Relaxed surfaces of WCu2O4 (C2/c)

Miller indices refer to the conventional cell with roughly a = 13.6 Å, b = 6.0 Å, c = 5.0 Å, beta = 120.0°. A slab's termination, or an adsorbate's site, needn't be the most stable one. Unless it was free, the lattice is the bulk crystal's, which may come from another functional.

A (100) slab with H2O added as an adsorbate (16 Cu, 2 H, 33 O and 8 W atoms), relaxed in r2SCAN with the first 16 atoms held:
59
Lattice="4.9925 5.9726 0 -4.9925 5.9726 0 0 0 26.3567" pbc="T T F"
Cu 0.464 5.126 7.492
Cu -2.059 6.826 7.489
Cu 2.925 6.826 7.487
Cu 0.461 11.098 7.494
O -1.485 5.048 7.636
O 3.509 5.05 7.638
O -4 6.912 7.63
O 0.988 6.915 7.628
O -1.244 2.46 7.963
O 1.258 3.514 7.957
O -1.245 8.435 7.964
O 1.257 9.486 7.957
W 0.303 1.97 8.964
W -2.19 4.013 8.957
W 2.803 4.014 8.959
W 0.303 7.943 8.966
O 1.879 2.42 10.018
O -0.614 3.562 10.014
O 1.881 8.388 10.013
O -0.621 9.533 10.028
O -0.296 0.821 10.194
O -2.794 5.142 10.203
O 2.19 5.16 10.183
O -0.306 6.792 10.188
Cu -0.481 3.659 11.848
Cu 1.974 8.313 11.846
Cu -2.981 8.279 11.85
Cu -0.521 9.648 11.868
Cu -0.383 0.654 11.993
Cu -2.905 5.268 12.009
Cu 2.058 5.297 11.978
Cu -0.431 6.601 11.98
O -0.585 3.782 13.646
O -3.067 8.102 13.645
O 1.826 8.156 13.633
O -0.644 9.826 13.669
O -0.273 0.575 13.836
O 2.18 5.411 13.807
O -0.327 6.507 13.814
O -2.799 5.351 13.853
W -1.213 4.897 14.889
W 3.75 5.027 14.875
W -3.691 6.994 14.899
W 1.237 7.012 14.866
O 2.816 6.614 15.811
O 0.324 5.441 15.885
O -2.158 6.455 15.912
O 0.321 11.442 15.947
O 0.611 2.078 16.189
O -1.835 3.766 16.177
O 0.531 8.072 16.161
Cu 1.194 3.848 16.343
O 3.134 3.991 16.257
Cu -1.44 8.131 16.277
Cu 1.234 9.826 16.311
Cu -1.303 2.163 16.983
H 4.727 6.144 17.622
H 3.377 6.11 18.347
O 4.175 6.645 18.261

A (100) slab with H2O added as an adsorbate (16 Cu, 2 H, 33 O and 8 W atoms), relaxed in r2SCAN with the first 16 atoms held:
59
Lattice="4.9925 5.9726 0 -4.9925 5.9726 0 0 0 26.3567" pbc="T T F"
Cu 0.464 5.126 7.492
Cu -2.059 6.826 7.489
Cu 2.925 6.826 7.487
Cu 0.461 11.098 7.494
O -1.485 5.048 7.636
O 3.509 5.05 7.638
O -4 6.912 7.63
O 0.988 6.915 7.628
O -1.244 2.46 7.963
O 1.258 3.514 7.957
O -1.245 8.435 7.964
O 1.257 9.486 7.957
W 0.303 1.97 8.964
W -2.19 4.013 8.957
W 2.803 4.014 8.959
W 0.303 7.943 8.966
O 1.88 2.42 10.016
O -0.613 3.562 10.014
O 1.881 8.388 10.013
O -0.62 9.533 10.028
O -0.296 0.822 10.194
O -2.794 5.143 10.203
O 2.19 5.159 10.184
O -0.305 6.793 10.188
Cu -0.482 3.661 11.849
Cu -2.977 8.281 11.847
Cu 1.975 8.312 11.845
Cu -0.517 9.653 11.87
Cu -0.385 0.649 11.992
Cu -2.907 5.263 12.008
Cu 2.06 5.298 11.98
Cu -0.427 6.601 11.981
O -0.586 3.784 13.647
O -3.061 8.104 13.641
O 1.831 8.155 13.632
O -0.643 9.829 13.672
O -0.271 0.572 13.834
O 2.18 5.409 13.811
O -0.324 6.504 13.814
O -2.799 5.347 13.852
W -1.213 4.894 14.895
W 3.748 5.021 14.885
W -3.688 6.99 14.886
W 1.243 7.011 14.863
O 2.819 6.613 15.811
O 0.32 5.449 15.891
O -2.161 6.451 15.91
O 0.314 11.443 15.954
O 0.622 2.069 16.183
O -1.843 3.761 16.177
O 0.536 8.075 16.156
Cu 1.16 3.846 16.337
O 3.114 3.98 16.252
Cu -1.43 8.124 16.278
Cu 1.222 9.831 16.326
Cu -1.297 2.162 16.988
H 4.755 6.151 17.605
O 4.23 6.66 18.261
H 3.46 6.103 18.422

A (100) slab (16 Cu, 32 O and 8 W atoms), relaxed in r2SCAN with the first 16 atoms held:
56
Lattice="4.9925 5.9726 0 -4.9925 5.9726 0 0 0 26.3567" pbc="T T F"
Cu 0.464 5.126 7.492
Cu -2.059 6.826 7.489
Cu 2.925 6.826 7.487
Cu 0.461 11.098 7.494
O -1.485 5.048 7.636
O 3.509 5.05 7.638
O -4 6.912 7.63
O 0.988 6.915 7.628
O -1.244 2.46 7.963
O 1.258 3.514 7.957
O -1.245 8.435 7.964
O 1.257 9.486 7.957
W 0.303 1.97 8.964
W -2.19 4.013 8.957
W 2.803 4.014 8.959
W 0.303 7.943 8.966
O 1.877 2.421 10.021
O -0.617 3.562 10.018
O 1.877 8.392 10.021
O -0.617 9.535 10.02
O -0.302 0.821 10.19
O -2.797 5.154 10.189
O 2.195 5.155 10.191
O -0.303 6.794 10.191
Cu -0.505 3.655 11.855
Cu -3.003 8.3 11.856
Cu 1.991 8.299 11.856
Cu -0.505 9.628 11.856
Cu -0.413 0.661 11.987
Cu -2.909 5.307 11.987
Cu 2.082 5.307 11.989
Cu -0.414 6.635 11.988
O -0.617 3.807 13.653
O -3.112 8.14 13.653
O 1.88 8.139 13.654
O -0.618 9.779 13.654
O -0.3 0.57 13.823
O -2.797 5.401 13.823
O 2.195 5.401 13.825
O -0.301 6.543 13.824
W -1.224 4.95 14.884
W 3.769 4.951 14.885
W -3.719 6.993 14.88
W 1.273 6.993 14.88
O 0.321 5.446 15.885
O -2.173 6.498 15.882
O 2.819 6.499 15.883
O 0.321 11.419 15.885
O 0.58 2.053 16.21
O -1.922 3.915 16.209
O 3.071 3.915 16.21
O 0.58 8.025 16.211
Cu -1.362 2.134 16.356
Cu 1.127 3.837 16.353
Cu -1.362 8.106 16.355
Cu 1.126 9.81 16.353
